Relaxed surfaces of MnCo3 (Fm-3m)

Miller indices refer to the conventional cell with roughly a = 5.7 Å. A slab's termination, or an adsorbate's site, needn't be the most stable one. Unless it was free, the lattice is the bulk crystal's, which may come from another functional.

A (110) slab (18 Co and 6 Mn atoms, net moment 54.6 μB), relaxed in r2SCAN:
24
Lattice="4.0232 0 0 0 5.6896 0 0 0 24.3379" pbc="T T F"
Mn 0 0 6.974
Co 2.012 1.51 7.222
Co 2.012 4.18 7.222
Co 0 2.845 7.293
Co 2.012 0 9.066
Co 0 1.383 9.167
Mn 2.012 2.845 9.183
Co 0 4.307 9.167
Mn 0 0 11.174
Co 2.012 1.416 11.177
Co 0 2.845 11.15
Co 2.012 4.273 11.177
Co 2.012 0 13.188
Co 0 1.428 13.161
Mn 2.012 2.845 13.164
Co 0 4.261 13.161
Mn 0 0 15.155
Co 2.012 1.462 15.171
Co 2.012 4.227 15.171
Co 0 2.845 15.272
Co 2.012 0 17.045
Co 0 1.335 17.116
Co 0 4.355 17.116
Mn 2.012 2.845 17.364

A (111) slab (12 Co and 4 Mn atoms, net moment 36.8 μB), relaxed in r2SCAN with the first 6 atoms held:
16
Lattice="4.0232 0 0 -2.0116 3.4842 0 0 0 26.5984" pbc="T T F"
Co 2.012 1.161 11.246
Co 0 0 12.067
Mn 0 2.323 12.889
Co 2.012 1.161 13.71
Co 0 0 14.531
Co 0 2.323 15.352
Co 0 0 7.3
Co 0 2.323 8.041
Co 2.012 1.161 8.662
Mn 0 0 9.62
Co 0 2.323 10.445
Mn 2.012 1.161 16.161
Co 0 0 16.979
Co 0 2.323 17.944
Co 2.012 1.161 18.504
Mn 0 0 19.489

A (100) slab (12 Co and 4 Mn atoms, net moment 37.4 μB), relaxed in r2SCAN with the first 8 atoms held:
16
Lattice="4.0232 0 0 0 4.0232 0 0 0 24.2368" pbc="T T F"
Co 2.012 0 9.985
Co 0 2.012 9.985
Mn 0 0 11.407
Co 2.012 2.012 11.407
Co 2.012 0 12.83
Co 0 2.012 12.83
Co 0 0 14.252
Mn 2.012 2.012 14.252
Co 2.012 0 7.22
Co 0 2.012 7.22
Co 0 0 8.444
Mn 2.012 2.012 8.542
Co 2.012 0 15.707
Co 0 2.012 15.707
Co 2.012 2.012 16.884
Mn 0 0 17.283

A (331) slab (48 Co and 16 Mn atoms, net moment 146.9 μB), relaxed in r2SCAN:
64
Lattice="4.0232 0 0 0 17.5366 0 0 0 24.7223" pbc="T T F"
Mn 0 0.062 7.144
Co 0 7.37 7.647
Co 2.012 16.081 7.594
Co 2.012 5.994 7.984
Co 0 14.827 7.953
Co 0 4.706 8.203
Co 2.012 13.497 8.181
Mn 2.012 3.159 8.261
Mn 0 11.997 8.274
Co 2.012 10.554 8.819
Co 0 1.826 8.885
Co 2.012 0.487 8.99
Co 0 9.252 9.169
Co 2.012 7.936 9.32
Co 0 16.649 9.467
Mn 0 6.484 9.797
Mn 2.012 15.249 9.796
Co 2.012 5.034 10.093
Co 0 13.814 10.098
Co 2.012 12.449 10.321
Co 0 3.688 10.356
Co 2.012 2.333 10.714
Co 0 11.111 10.693
Mn 0 0.934 11.075
Mn 2.012 9.699 11.057
Co 0 8.312 11.41
Co 2.012 17.085 11.404
Co 2.012 6.913 11.702
Co 0 15.689 11.724
Co 2.012 14.294 12.044
Co 0 5.532 12.051
Mn 2.012 4.159 12.368
Mn 0 12.917 12.354
Co 0 2.781 12.678
Co 2.012 11.543 12.672
Co 2.012 1.386 12.998
Co 0 10.162 13.02
Co 2.012 8.763 13.313
Co 0 17.526 13.318
Mn 2.012 16.141 13.647
Mn 0 7.376 13.665
Co 2.012 5.964 14.029
Co 0 14.742 14.009
Co 0 4.626 14.402
Co 2.012 13.387 14.367
Co 2.012 3.261 14.624
Co 0 12.041 14.629
Mn 0 1.826 14.926
Mn 2.012 10.591 14.925
Co 2.012 0.426 15.255
Co 0 9.139 15.402
Co 2.012 7.823 15.553
Co 0 16.588 15.733
Co 2.012 15.249 15.837
Co 0 6.521 15.904
Mn 2.012 5.078 16.449
Co 0 3.578 16.541
Co 2.012 12.369 16.52
Mn 0 13.916 16.461
Co 0 11.081 16.738
Co 2.012 2.248 16.769
Co 0 0.994 17.128
Co 2.012 9.705 17.076
Mn 2.012 17.013 17.579
